Relaxed point defects in B2AsP (P3m1)

Each is one defect in a periodic cell, named by the atoms that it adds and removes. Nearby atoms may have rearranged, and its site needn't be the most stable one. Unless it was free, the lattice is the bulk crystal's, which may come from another functional.

One interstitial As atom (As19B36P18, charge +1), loosely relaxed in r2SCAN:
73
Lattice="9.8354 0 0 4.9177 8.5177 0 0 0 10.8762" pbc="T T T"
B 11.488 4.742 0.003
B 9.85 7.581 0.009
B 13.129 7.582 0.006
As 9.794 1.949 2.04
As 6.552 7.514 2.026
As 3.306 1.939 2.077
As 6.573 1.92 2.077
As 4.929 4.73 2.084
As 8.209 4.743 2.081
As 11.489 4.754 2.095
As 9.85 7.589 2.109
As 13.123 7.586 2.102
B 1.559 0.898 2.723
B 8.193 0.969 2.834
B 3.29 3.809 2.838
B 6.577 3.803 2.829
B 9.854 3.812 2.828
B 4.918 6.614 2.823
B 8.212 6.632 2.824
B 11.489 6.641 2.839
B 4.958 0.971 2.854
As 2.815 0.602 4.428
P 0.67 0.597 4.514
P 5.149 1.003 4.847
P 8.135 0.979 4.813
P 3.326 3.809 4.802
P 6.589 3.816 4.8
P 9.852 3.803 4.793
P 4.897 6.56 4.794
P 8.239 6.592 4.794
P 11.503 6.61 4.808
B 4.927 4.727 5.44
B 8.221 4.734 5.444
B 11.5 4.712 5.448
B 13.109 7.565 5.45
B 3.581 2.033 5.53
B 6.641 1.96 5.484
B 9.697 1.977 5.49
B 6.517 7.435 5.463
B 9.902 7.574 5.461
As 9.847 1.906 7.541
As 4.934 4.74 7.53
As 8.215 4.741 7.529
As 11.495 4.736 7.536
As 6.566 7.583 7.533
As 9.864 7.578 7.544
As 13.123 7.576 7.537
As 3.329 1.914 7.554
As 6.589 1.912 7.556
B 1.668 0.966 8.229
B 4.953 0.954 8.282
B 8.219 0.951 8.273
B 3.301 3.805 8.276
B 6.577 3.806 8.27
B 9.854 3.804 8.262
B 4.927 6.634 8.26
B 8.219 6.637 8.252
B 11.495 6.629 8.28
P 1.654 0.952 10.216
P 4.945 0.954 10.245
P 8.21 0.954 10.233
P 3.294 3.802 10.24
P 6.574 3.802 10.233
P 9.853 3.805 10.225
P 4.926 6.628 10.225
P 8.218 6.633 10.223
P 11.493 6.636 10.248
B 3.292 1.899 10.848
B 9.842 1.911 10.836
B 6.568 7.558 10.831
B 6.574 1.909 10.868
B 4.932 4.737 10.871
B 8.211 4.742 10.865

One interstitial As atom (As19B36P18, charge +3), loosely relaxed in r2SCAN:
73
Lattice="9.8354 0 0 4.9177 8.5177 0 0 0 10.8762" pbc="T T T"
B 4.913 4.734 0.003
B 13.111 7.571 0.003
As 3.275 2.028 2.009
As 6.454 7.511 2.009
As 9.944 7.503 2.008
As 6.601 1.918 2.072
As 9.778 1.913 2.075
As 4.914 4.737 2.094
As 8.186 4.674 2.07
As 11.465 4.731 2.088
As 13.115 7.571 2.095
B 1.575 0.987 2.829
B 4.967 0.975 2.829
B 8.2 6.556 2.82
B 8.19 0.936 2.857
B 3.277 3.841 2.868
B 6.541 3.788 2.853
B 9.838 3.79 2.852
B 4.881 6.608 2.865
B 11.517 6.605 2.863
As 3.27 0.005 3.572
P 8.19 0.948 4.824
P 3.278 3.81 4.825
P 6.553 3.786 4.82
P 9.833 3.789 4.818
P 4.902 6.619 4.822
P 11.494 6.618 4.821
P 1.541 1.01 4.902
P 5.007 1.003 4.899
P 8.197 6.513 4.893
B 3.272 1.941 5.48
B 6.615 1.929 5.491
B 9.761 1.926 5.49
B 4.918 4.732 5.459
B 8.185 4.657 5.488
B 11.465 4.731 5.459
B 9.87 7.548 5.477
B 6.518 7.55 5.476
B 13.111 7.574 5.46
As 4.915 4.735 7.542
As 11.467 4.732 7.541
As 13.111 7.573 7.543
As 3.274 1.904 7.561
As 6.564 1.9 7.567
As 9.819 1.899 7.567
As 8.188 4.716 7.564
As 6.55 7.569 7.561
As 9.839 7.568 7.562
B 8.194 0.94 8.283
B 1.634 0.952 8.261
B 4.919 0.951 8.263
B 3.275 3.802 8.263
B 6.545 3.791 8.283
B 9.837 3.791 8.28
B 4.909 6.624 8.266
B 8.196 6.62 8.261
B 11.482 6.622 8.266
P 8.194 0.943 10.242
P 1.629 0.956 10.227
P 4.925 0.954 10.229
P 3.277 3.805 10.226
P 6.549 3.791 10.241
P 9.836 3.79 10.239
P 4.906 6.622 10.23
P 8.196 6.616 10.226
P 11.488 6.619 10.228
B 3.274 1.9 10.815
B 6.554 7.572 10.815
B 9.836 7.568 10.817
B 6.558 1.895 10.866
B 9.824 1.897 10.867
B 8.191 4.725 10.863
B 11.469 4.732 10.873

One interstitial As atom (As19B36P18, charge -1), loosely relaxed in r2SCAN:
73
Lattice="9.8354 0 0 4.9177 8.5177 0 0 0 10.8762" pbc="T T T"
B 8.189 4.717 0.022
B 11.471 4.705 0.014
B 9.828 7.556 0.007
B 13.101 7.551 0.036
As 3.428 1.948 1.895
As 9.857 1.877 2.044
As 6.586 1.879 2.089
As 8.199 4.713 2.113
As 11.487 4.706 2.116
As 4.948 4.76 2.083
As 6.586 7.598 2.099
As 9.842 7.556 2.101
As 13.119 7.559 2.14
B 1.812 1.048 2.556
B 4.95 0.94 2.8
B 9.842 3.747 2.842
B 3.324 3.796 2.814
B 6.558 3.774 2.833
B 8.197 6.616 2.841
B 11.474 6.603 2.846
B 8.222 0.94 2.867
B 4.948 6.641 2.867
P 1.996 1.871 4.241
P 4.899 0.936 4.773
P 8.003 0.938 4.84
P 9.821 3.695 4.814
P 3.355 3.824 4.804
P 6.538 3.764 4.806
P 4.864 6.508 4.833
P 8.149 6.597 4.813
P 11.41 6.572 4.813
As 0.677 0.393 4.862
B 6.443 1.863 5.43
B 3.44 1.975 5.41
B 4.918 4.703 5.45
B 8.186 4.697 5.433
B 11.458 4.676 5.438
B 9.775 7.548 5.431
B 13.023 7.515 5.459
B 9.439 1.932 5.64
B 6.487 7.304 5.586
As 3.234 1.865 7.479
As 6.509 1.864 7.518
As 4.894 4.704 7.529
As 8.169 4.707 7.533
As 11.446 4.704 7.528
As 9.805 7.54 7.527
As 13.082 7.54 7.549
As 9.739 1.888 7.613
As 6.534 7.497 7.594
B 1.593 0.917 8.225
B 4.883 0.919 8.233
B 3.253 3.764 8.237
B 8.13 0.909 8.303
B 6.533 3.758 8.269
B 9.806 3.783 8.3
B 4.882 6.59 8.302
B 8.186 6.588 8.304
B 11.449 6.597 8.279
P 1.647 0.943 10.204
P 4.932 0.928 10.186
P 3.285 3.791 10.191
P 6.556 3.772 10.237
P 8.174 0.923 10.252
P 9.825 3.784 10.251
P 4.909 6.615 10.258
P 8.198 6.603 10.257
P 11.466 6.603 10.253
B 3.333 1.907 10.747
B 9.816 1.883 10.845
B 6.548 1.878 10.874
B 4.919 4.723 10.868
B 6.559 7.557 10.875

One interstitial As atom (As19B36P18, charge +2, atomic moments summing to 0.6 μB), relaxed in r2SCAN:
73
Lattice="9.8354 0 0 4.9177 8.5177 0 0 0 10.8762" pbc="T T T"
B 4.917 4.735 0.004
B 11.47 4.731 0
B 13.115 7.569 0.005
As 3.261 2.021 2.013
As 6.492 7.527 2.029
As 9.926 7.488 2.013
As 6.585 1.91 2.079
As 9.772 1.914 2.075
As 4.923 4.742 2.096
As 8.184 4.665 2.069
As 11.468 4.729 2.091
As 13.123 7.569 2.097
B 1.589 1.008 2.839
B 4.947 0.957 2.813
B 9.835 3.785 2.849
B 8.221 6.568 2.836
B 11.519 6.607 2.848
B 8.182 0.938 2.854
B 3.285 3.841 2.856
B 6.544 3.778 2.85
B 4.901 6.62 2.853
As 3.282 0.038 3.666
P 8.184 0.948 4.823
P 3.279 3.813 4.817
P 6.553 3.781 4.819
P 9.826 3.784 4.818
P 4.908 6.626 4.813
P 11.493 6.618 4.81
P 1.515 1.047 4.885
P 5.019 1.016 4.901
P 8.206 6.482 4.867
B 3.261 1.945 5.469
B 6.617 1.922 5.487
B 9.737 1.921 5.502
B 4.92 4.735 5.453
B 8.178 4.652 5.5
B 11.46 4.728 5.451
B 9.867 7.538 5.468
B 6.523 7.56 5.463
B 13.111 7.572 5.453
As 4.915 4.737 7.538
As 11.465 4.732 7.536
As 6.554 7.573 7.55
As 13.113 7.571 7.538
As 3.27 1.909 7.555
As 6.56 1.898 7.564
As 9.811 1.901 7.569
As 8.187 4.71 7.568
As 9.836 7.565 7.553
B 4.913 0.95 8.26
B 8.189 0.938 8.285
B 1.63 0.955 8.262
B 3.276 3.807 8.264
B 6.543 3.788 8.285
B 9.836 3.79 8.285
B 4.915 6.628 8.265
B 8.194 6.618 8.261
B 11.483 6.621 8.262
P 4.923 0.948 10.227
P 8.192 0.941 10.243
P 1.63 0.956 10.228
P 3.279 3.806 10.225
P 6.549 3.786 10.242
P 9.836 3.788 10.241
P 4.915 6.625 10.233
P 8.2 6.614 10.228
P 11.49 6.619 10.226
B 3.274 1.904 10.817
B 6.56 7.574 10.831
B 9.845 7.559 10.82
B 6.555 1.891 10.87
B 9.821 1.896 10.869
B 8.19 4.716 10.866

One interstitial B atom (As18B37P18, charge +2, atomic moments summing to 0.6 μB), loosely relaxed in r2SCAN:
73
Lattice="9.8354 0 0 4.9177 8.5177 0 0 0 10.8762" pbc="T T T"
B 6.542 1.886 0.008
B 9.84 1.888 0.002
B 8.192 4.717 0.005
B 13.113 7.567 0.008
As 3.266 2.072 2.015
As 6.525 1.899 2.112
As 9.832 1.91 2.104
As 8.186 4.696 2.094
As 4.932 4.777 2.087
As 11.452 4.775 2.082
As 6.574 7.547 2.078
As 9.814 7.534 2.084
As 13.114 7.583 2.098
B 8.182 0.952 2.845
B 6.534 3.783 2.845
B 9.843 3.794 2.84
B 3.277 3.904 2.839
B 8.191 6.586 2.83
B 4.922 6.659 2.841
B 11.474 6.656 2.84
B 1.671 0.903 2.858
B 4.827 0.875 2.905
B 3.265 1.02 3.758
P 1.595 0.875 4.847
P 8.213 0.951 4.813
P 3.286 3.843 4.799
P 6.561 3.805 4.81
P 9.843 3.805 4.804
P 4.918 6.627 4.809
P 8.204 6.619 4.8
P 11.489 6.632 4.808
P 5.009 0.902 4.876
B 3.312 1.925 5.381
B 6.608 1.933 5.471
B 9.819 1.931 5.463
B 4.924 4.744 5.452
B 8.198 4.73 5.452
B 11.469 4.745 5.451
B 6.56 7.522 5.463
B 9.843 7.539 5.469
B 13.12 7.576 5.455
As 3.276 1.87 7.529
As 9.829 1.894 7.548
As 4.92 4.732 7.538
As 8.194 4.722 7.543
As 11.469 4.734 7.537
As 6.554 7.544 7.549
As 13.116 7.57 7.544
As 6.561 1.895 7.555
As 9.84 7.545 7.552
B 1.634 0.929 8.248
B 4.922 0.93 8.25
B 3.278 3.782 8.237
B 8.196 0.942 8.28
B 6.553 3.785 8.278
B 9.838 3.786 8.273
B 4.912 6.62 8.276
B 8.198 6.61 8.275
B 11.486 6.621 8.275
P 1.629 0.928 10.225
P 4.926 0.927 10.227
P 3.277 3.794 10.22
P 6.554 3.783 10.245
P 9.834 3.784 10.241
P 4.913 6.623 10.24
P 8.198 6.609 10.239
P 11.481 6.626 10.239
P 8.196 0.943 10.255
B 3.276 1.872 10.793
B 4.917 4.732 10.872
B 11.467 4.733 10.868
B 6.558 7.555 10.867
B 9.833 7.556 10.871

P in place of one B atom (As18B35P19, charge +2), loosely relaxed in r2SCAN:
72
Lattice="9.8354 0 0 4.9177 8.5177 0 0 0 10.8762" pbc="T T T"
B 3.312 1.897 0.018
B 6.538 1.905 0.018
P 9.85 1.901 0.037
B 4.916 4.726 0.011
B 8.17 4.749 0.021
B 11.499 4.754 0.018
B 6.56 7.535 0.023
B 13.119 7.541 0.019
B 9.843 7.574 0.012
As 3.292 1.893 2.108
As 6.556 1.897 2.108
As 4.919 4.729 2.101
As 8.191 4.739 2.111
As 11.486 4.74 2.109
As 6.562 7.558 2.113
As 9.842 7.573 2.102
As 13.12 7.561 2.109
As 9.842 1.894 2.318
B 4.927 0.943 2.838
B 3.284 3.786 2.836
B 6.559 3.789 2.836
B 4.924 6.62 2.837
B 8.21 6.63 2.84
B 11.478 6.631 2.838
B 1.681 0.924 2.86
B 8.171 0.928 2.86
B 9.84 3.831 2.86
P 1.66 0.938 4.832
P 4.926 0.947 4.808
P 8.192 0.941 4.832
P 3.285 3.787 4.806
P 6.561 3.789 4.805
P 9.842 3.804 4.831
P 4.925 6.622 4.806
P 8.206 6.628 4.807
P 11.481 6.628 4.807
B 3.289 1.894 5.442
B 6.555 1.896 5.441
B 9.841 1.893 5.448
B 4.92 4.729 5.441
B 8.192 4.737 5.44
B 11.484 4.737 5.441
B 6.562 7.56 5.441
B 9.841 7.571 5.442
B 13.119 7.562 5.442
As 3.295 1.899 7.527
As 6.551 1.902 7.527
As 9.842 1.894 7.548
As 4.92 4.731 7.533
As 8.187 4.742 7.525
As 11.489 4.741 7.526
As 6.561 7.555 7.526
As 9.842 7.574 7.533
As 13.122 7.558 7.528
B 1.659 0.936 8.238
B 8.191 0.941 8.238
B 9.839 3.806 8.236
B 4.926 0.949 8.269
B 3.282 3.787 8.268
B 6.562 3.79 8.267
B 4.925 6.623 8.269
B 8.206 6.63 8.267
B 11.482 6.629 8.268
P 1.788 0.855 10.187
P 4.93 0.946 10.239
P 8.072 0.869 10.186
P 3.284 3.786 10.233
P 6.555 3.79 10.233
P 9.835 3.959 10.185
P 4.924 6.614 10.235
P 8.211 6.632 10.236
P 11.481 6.634 10.238

P in place of one B atom (As18B35P19, charge +1, atomic moments summing to 0.4 μB), loosely relaxed in r2SCAN:
72
Lattice="9.8354 0 0 4.9177 8.5177 0 0 0 10.8762" pbc="T T T"
B 3.333 1.896 0.015
B 6.506 1.898 0.013
B 4.922 4.743 0
B 8.184 4.739 0.015
B 11.494 4.748 0.013
B 13.094 7.541 0.012
B 6.575 7.551 0.018
B 9.843 7.574 0.01
As 3.295 1.89 2.101
As 6.555 1.892 2.101
As 4.922 4.734 2.093
As 8.197 4.736 2.106
As 11.483 4.738 2.102
As 6.564 7.565 2.109
As 9.84 7.571 2.101
As 13.117 7.567 2.102
As 9.851 1.895 2.26
B 4.928 0.944 2.841
B 8.182 0.937 2.85
B 3.286 3.787 2.829
B 6.56 3.788 2.831
B 4.923 6.624 2.833
B 8.208 6.628 2.842
B 11.479 6.63 2.839
B 1.678 0.932 2.859
B 9.843 3.819 2.859
P 1.656 0.943 4.833
P 4.926 0.947 4.807
P 8.196 0.945 4.827
P 3.287 3.788 4.801
P 6.561 3.789 4.801
P 9.843 3.796 4.832
P 4.925 6.626 4.804
P 8.205 6.627 4.811
P 11.481 6.628 4.806
B 3.291 1.896 5.443
B 6.554 1.898 5.44
B 4.921 4.732 5.441
B 8.195 4.734 5.445
B 11.484 4.736 5.442
B 6.563 7.563 5.447
B 9.84 7.571 5.447
B 13.118 7.563 5.442
B 9.841 1.891 5.469
As 3.297 1.9 7.529
As 6.548 1.901 7.525
As 4.923 4.738 7.536
As 8.193 4.739 7.532
As 11.489 4.74 7.529
As 6.565 7.564 7.536
As 9.842 7.576 7.539
As 13.116 7.562 7.529
As 9.839 1.886 7.589
B 1.681 0.94 8.262
B 8.162 0.933 8.256
B 4.926 0.953 8.275
B 3.287 3.79 8.269
B 6.562 3.79 8.269
B 9.845 3.809 8.253
B 4.924 6.634 8.272
B 8.206 6.628 8.274
B 11.482 6.628 8.273
P 7.943 0.833 10.178
P 1.859 0.874 10.201
P 4.927 0.953 10.243
P 3.294 3.79 10.237
P 6.555 3.786 10.237
P 9.853 3.941 10.202
P 4.921 6.642 10.239
P 8.209 6.625 10.245
P 11.481 6.625 10.243
P 9.859 1.859 10.852

As in place of one B atom (As19B35P18, charge +2), loosely relaxed in r2SCAN:
72
Lattice="9.8354 0 0 4.9177 8.5177 0 0 0 10.8762" pbc="T T T"
B 3.322 1.889 0.014
B 6.531 1.9 0.014
B 4.914 4.724 0.008
B 8.168 4.757 0.019
B 11.498 4.767 0.015
B 6.566 7.529 0.021
B 13.113 7.538 0.015
B 9.844 7.574 0.011
As 9.857 1.904 0.056
As 3.29 1.892 2.106
As 6.557 1.895 2.106
As 4.918 4.729 2.098
As 8.192 4.739 2.111
As 11.484 4.74 2.108
As 6.563 7.56 2.112
As 9.842 7.573 2.1
As 13.12 7.564 2.108
As 9.843 1.895 2.387
B 4.926 0.943 2.837
B 3.284 3.786 2.832
B 6.558 3.789 2.832
B 4.924 6.619 2.833
B 8.21 6.631 2.838
B 11.478 6.632 2.837
B 1.687 0.92 2.876
B 8.166 0.926 2.875
B 9.84 3.838 2.876
P 1.664 0.935 4.843
P 4.926 0.947 4.806
P 8.187 0.938 4.843
P 3.284 3.787 4.802
P 6.56 3.789 4.802
P 9.841 3.81 4.842
P 4.924 6.622 4.802
P 8.206 6.628 4.805
P 11.481 6.628 4.805
B 3.293 1.895 5.442
B 6.551 1.897 5.441
B 4.919 4.729 5.438
B 8.189 4.74 5.44
B 11.486 4.74 5.442
B 6.562 7.556 5.441
B 9.841 7.571 5.441
B 13.118 7.558 5.442
B 9.841 1.893 5.458
As 3.298 1.898 7.523
As 6.549 1.902 7.522
As 4.919 4.729 7.531
As 8.184 4.744 7.52
As 11.492 4.744 7.522
As 6.561 7.551 7.521
As 9.842 7.574 7.533
As 13.122 7.555 7.523
As 9.842 1.894 7.56
B 1.667 0.929 8.23
B 8.184 0.937 8.231
B 9.838 3.817 8.228
B 4.926 0.95 8.269
B 3.281 3.786 8.266
B 6.562 3.789 8.266
B 4.925 6.622 8.267
B 8.205 6.629 8.267
B 11.483 6.63 8.268
P 1.836 0.822 10.169
P 8.032 0.846 10.169
P 4.932 0.949 10.24
P 3.28 3.784 10.231
P 6.555 3.789 10.231
P 9.832 4.017 10.167
P 4.923 6.614 10.232
P 8.21 6.631 10.237
P 11.485 6.634 10.239

As in place of one B atom (As19B35P18, charge +1, atomic moments summing to 0.5 μB), loosely relaxed in r2SCAN:
72
Lattice="9.8354 0 0 4.9177 8.5177 0 0 0 10.8762" pbc="T T T"
B 3.333 1.89 0.012
B 6.512 1.894 0.009
B 8.177 4.755 0.017
B 11.495 4.766 0.012
B 6.575 7.537 0.017
B 13.095 7.535 0.011
B 9.842 7.573 0.011
As 3.291 1.888 2.101
As 6.559 1.892 2.101
As 4.92 4.732 2.089
As 8.198 4.739 2.109
As 11.48 4.741 2.104
As 6.563 7.567 2.11
As 9.841 7.572 2.102
As 13.119 7.571 2.103
As 9.85 1.904 2.334
B 4.928 0.946 2.838
B 3.285 3.787 2.826
B 6.559 3.789 2.829
B 4.923 6.622 2.83
B 8.207 6.63 2.843
B 11.481 6.632 2.839
B 1.68 0.929 2.876
B 8.18 0.936 2.869
B 9.842 3.831 2.88
P 1.663 0.938 4.844
P 4.926 0.946 4.805
P 8.191 0.941 4.839
P 3.286 3.788 4.798
P 6.561 3.789 4.8
P 9.842 3.807 4.846
P 4.925 6.624 4.8
P 8.205 6.628 4.81
P 11.481 6.629 4.806
B 3.295 1.896 5.443
B 6.551 1.898 5.441
B 4.92 4.731 5.439
B 8.19 4.738 5.447
B 11.487 4.74 5.444
B 6.563 7.558 5.446
B 9.841 7.571 5.448
B 13.117 7.559 5.443
B 9.842 1.892 5.471
As 3.301 1.899 7.523
As 6.545 1.9 7.52
As 4.922 4.734 7.536
As 8.188 4.743 7.528
As 11.492 4.744 7.525
As 6.564 7.554 7.527
As 9.841 7.574 7.542
As 13.116 7.555 7.523
As 9.841 1.89 7.589
B 1.689 0.928 8.241
B 8.16 0.927 8.237
B 9.844 3.825 8.243
B 4.925 0.952 8.276
B 3.284 3.787 8.269
B 6.563 3.787 8.269
B 4.923 6.629 8.271
B 8.203 6.628 8.277
B 11.483 6.628 8.276
P 7.922 0.8 10.149
P 1.909 0.818 10.161
P 4.928 0.955 10.247
P 3.288 3.788 10.236
P 6.559 3.784 10.236
P 9.847 4.033 10.175
P 4.92 6.634 10.237
P 8.202 6.624 10.249
P 11.486 6.626 10.247
As 9.849 1.871 10.869
B 4.92 4.736 10.874

B in place of one As atom (As35B73P36, charge -2), relaxed in r2SCAN:
144
Lattice="9.8354 -5.6785 -5.4381 0 11.357 -5.4381 9.8354 5.6785 5.4381" pbc="T T T"
As 9.835 1.903 -8.772
As 8.222 4.799 -8.767
As 11.451 4.797 -8.768
As 6.625 7.564 -8.769
B 9.835 7.57 -8.762
As 13.047 7.563 -8.769
B 9.836 3.797 -8.051
B 8.397 6.746 -8.115
B 11.277 6.743 -8.115
P 8.198 0.942 -6.063
P 11.474 0.942 -6.063
P 6.564 3.795 -6.073
P 9.835 3.792 -6.079
P 13.106 3.796 -6.074
P 4.928 6.63 -6.074
P 8.229 6.646 -6.117
P 11.442 6.646 -6.116
P 14.743 6.63 -6.074
P 9.836 9.426 -6.116
P 3.273 9.471 -6.063
P 6.56 9.464 -6.079
P 13.111 9.463 -6.079
P 16.397 9.47 -6.063
P 9.835 -1.928 -6.024
B 8.201 -0.951 -5.42
B 11.47 -0.951 -5.42
B 6.561 1.898 -5.431
B 9.835 1.898 -5.432
B 13.11 1.899 -5.431
B 4.921 4.736 -5.433
B 14.75 4.736 -5.433
B 8.203 4.752 -5.445
B 11.467 4.753 -5.445
B 3.284 7.575 -5.43
B 6.577 7.569 -5.445
B 9.836 7.572 -5.408
B 13.094 7.568 -5.445
B 16.387 7.574 -5.43
B 1.637 10.42 -5.42
B 4.921 10.41 -5.432
B 8.21 10.395 -5.445
B 11.462 10.395 -5.444
B 14.75 10.41 -5.432
B 18.033 10.42 -5.419
B 9.834 -3.785 -5.206
As 8.237 -1 -3.331
As 11.433 -1.001 -3.33
As 4.923 -0.948 -3.334
As 14.749 -0.948 -3.333
As 3.275 1.892 -3.325
As 6.566 1.882 -3.335
As 9.836 1.884 -3.337
As 13.106 1.883 -3.336
As 16.396 1.891 -3.326
As 1.634 4.732 -3.323
As 4.919 4.734 -3.337
As 8.198 4.737 -3.345
As 11.473 4.737 -3.345
As 14.754 4.734 -3.338
As 18.037 4.731 -3.324
As 3.273 7.587 -3.335
As 6.561 7.572 -3.346
As 9.835 7.572 -3.332
As 13.111 7.572 -3.345
As 16.399 7.587 -3.335
As 4.912 10.416 -3.337
As 8.2 10.408 -3.345
As 11.473 10.408 -3.345
As 14.76 10.417 -3.337
As 6.545 13.25 -3.335
As 9.837 13.251 -3.337
As 13.128 13.252 -3.335
B 9.834 -2.122 -2.678
B 6.561 -1.893 -2.612
B 13.109 -1.894 -2.613
B 4.918 0.948 -2.598
B 8.205 0.918 -2.608
B 11.467 0.917 -2.608
B 14.753 0.948 -2.598
B 3.28 3.789 -2.596
B 6.562 3.785 -2.603
B 9.836 3.785 -2.605
B 13.11 3.786 -2.603
B 16.391 3.789 -2.597
B 1.638 6.629 -2.598
B 4.918 6.633 -2.602
B 8.197 6.628 -2.594
B 11.474 6.628 -2.594
B 14.754 6.633 -2.602
B 18.033 6.628 -2.598
B 3.258 9.49 -2.608
B 6.557 9.467 -2.604
B 9.836 9.465 -2.593
B 13.116 9.467 -2.603
B 16.414 9.491 -2.608
B 4.888 12.314 -2.608
B 8.193 12.303 -2.601
B 11.48 12.303 -2.601
B 14.784 12.315 -2.608
P 8.2 0.936 -0.636
P 11.473 0.936 -0.636
P 14.759 0.95 -0.625
P 1.607 0.967 -0.586
P 4.912 0.95 -0.625
P 18.063 0.967 -0.586
P 3.273 3.784 -0.625
P 6.557 3.785 -0.629
P 9.835 3.786 -0.631
P 13.113 3.786 -0.629
P 16.398 3.784 -0.626
P 4.916 6.628 -0.629
P 8.196 6.626 -0.625
P 11.475 6.627 -0.625
P 14.755 6.628 -0.629
P 6.557 9.466 -0.631
P 9.836 9.466 -0.624
P 13.114 9.466 -0.63
P 8.195 12.305 -0.628
P 11.476 12.306 -0.628
P 9.835 15.152 -0.625
B 3.272 1.892 0.017
B 6.56 1.888 0.007
B 9.836 1.888 0.005
B 13.112 1.889 0.007
B 16.399 1.892 0.018
B 4.915 4.731 0.01
B 8.196 4.733 0.014
B 11.474 4.733 0.015
B 14.756 4.731 0.01
B 6.556 7.572 0.014
B 9.835 7.572 0.02
B 13.114 7.572 0.016
B 8.196 10.411 0.016
B 11.475 10.412 0.016
B 9.836 13.255 0.01
As 8.197 4.739 2.112
As 11.473 4.74 2.113
As 9.835 7.572 2.117
B 6.557 3.789 2.841
B 9.835 3.787 2.842
B 13.113 3.791 2.841
B 8.201 6.631 2.869
B 11.469 6.632 2.869
B 9.836 9.459 2.87

B in place of one P atom (As36B73P35, charge -2), relaxed in r2SCAN:
144
Lattice="9.8354 -5.6785 -5.4381 0 11.357 -5.4381 9.8354 5.6785 5.4381" pbc="T T T"
As 9.835 1.901 -8.772
As 8.201 4.734 -8.773
As 6.564 7.564 -8.772
As 13.082 7.551 -8.751
As 11.474 4.772 -8.748
As 9.868 7.55 -8.75
B 9.842 3.793 -8.036
B 8.204 6.627 -8.036
B 11.475 6.627 -7.883
P 9.835 -1.897 -6.065
P 8.199 0.949 -6.069
P 11.474 0.952 -6.068
P 6.562 3.788 -6.072
P 9.865 3.82 -6.065
P 13.085 3.819 -6.065
P 4.922 6.623 -6.07
P 8.241 6.632 -6.065
B 11.475 6.626 -6.074
P 14.708 6.631 -6.066
P 9.85 9.419 -6.066
P 13.098 9.418 -6.066
P 3.275 9.464 -6.065
P 6.562 9.459 -6.069
P 16.386 9.459 -6.069
B 11.475 4.883 -5.485
B 9.967 7.493 -5.486
B 12.98 7.49 -5.487
B 9.836 -3.789 -5.413
B 8.195 -0.947 -5.429
B 11.474 -0.944 -5.428
B 6.555 1.893 -5.434
B 9.837 1.912 -5.438
B 13.112 1.912 -5.438
B 4.918 4.727 -5.434
B 8.204 4.735 -5.442
B 14.746 4.734 -5.441
B 3.279 7.568 -5.429
B 6.575 7.56 -5.439
B 16.373 7.56 -5.439
B 1.638 10.41 -5.412
B 4.921 10.406 -5.429
B 8.213 10.396 -5.439
B 11.475 10.398 -5.442
B 14.736 10.396 -5.439
B 18.028 10.406 -5.429
As 11.474 4.754 -3.376
As 9.855 7.556 -3.378
As 13.094 7.557 -3.378
As 8.204 -0.952 -3.334
As 11.475 -0.954 -3.334
As 14.747 -0.952 -3.334
As 4.918 -0.949 -3.337
As 3.278 1.891 -3.335
As 6.56 1.892 -3.338
As 9.838 1.898 -3.342
As 13.111 1.9 -3.342
As 16.391 1.891 -3.338
As 1.639 4.732 -3.337
As 4.919 4.733 -3.338
As 8.202 4.734 -3.345
As 14.747 4.734 -3.345
As 18.03 4.731 -3.337
As 3.279 7.58 -3.334
As 6.564 7.569 -3.342
As 16.384 7.568 -3.342
As 4.913 10.411 -3.334
As 8.203 10.401 -3.342
As 11.475 10.4 -3.345
As 14.747 10.402 -3.342
As 6.551 13.243 -3.334
As 9.835 13.247 -3.338
As 13.113 13.246 -3.338
B 6.558 -1.894 -2.602
B 9.837 -1.903 -2.599
B 13.113 -1.902 -2.599
B 4.919 0.946 -2.599
B 8.2 0.946 -2.603
B 11.475 0.945 -2.606
B 14.749 0.947 -2.603
B 3.279 3.786 -2.598
B 6.561 3.788 -2.603
B 9.847 3.794 -2.608
B 13.101 3.796 -2.607
B 16.387 3.787 -2.603
B 1.639 6.627 -2.602
B 4.919 6.628 -2.603
B 8.21 6.63 -2.608
B 11.475 6.624 -2.588
B 14.739 6.63 -2.608
B 18.03 6.627 -2.603
B 9.838 9.447 -2.608
B 13.111 9.448 -2.608
B 3.271 9.471 -2.598
B 6.556 9.464 -2.605
B 16.393 9.464 -2.606
B 4.91 12.306 -2.599
B 8.196 12.298 -2.603
B 11.474 12.297 -2.603
B 14.753 12.299 -2.604
P 1.639 0.945 -0.625
P 4.915 0.946 -0.627
P 8.198 0.939 -0.631
P 11.474 0.937 -0.634
P 14.749 0.939 -0.631
P 18.033 0.946 -0.627
P 3.279 3.782 -0.627
P 6.557 3.784 -0.632
P 9.838 3.785 -0.637
P 13.111 3.786 -0.637
P 16.391 3.784 -0.631
P 4.914 6.628 -0.631
P 8.199 6.625 -0.637
P 11.475 6.623 -0.631
P 14.75 6.625 -0.637
P 6.551 9.466 -0.634
P 9.836 9.459 -0.637
P 13.114 9.458 -0.637
P 8.19 12.301 -0.631
P 11.474 12.301 -0.632
P 9.837 15.142 -0.627
B 3.278 1.89 0.024
B 6.559 1.889 0.009
B 9.838 1.891 0.004
B 13.111 1.891 0.004
B 16.389 1.889 0.009
B 4.918 4.733 0.009
B 8.198 4.731 0.004
B 11.474 4.732 0.01
B 14.751 4.731 0.006
B 6.558 7.571 0.004
B 9.837 7.568 0.011
B 13.112 7.568 0.011
B 8.196 10.405 0.005
B 11.475 10.405 0.006
B 9.833 13.247 0.009
As 8.197 4.731 2.099
As 11.474 4.732 2.102
As 9.836 7.569 2.102
B 6.557 3.784 2.835
B 9.836 3.784 2.84
B 13.113 3.784 2.84
B 8.196 6.625 2.839
B 11.475 6.625 2.843
B 9.834 9.464 2.84
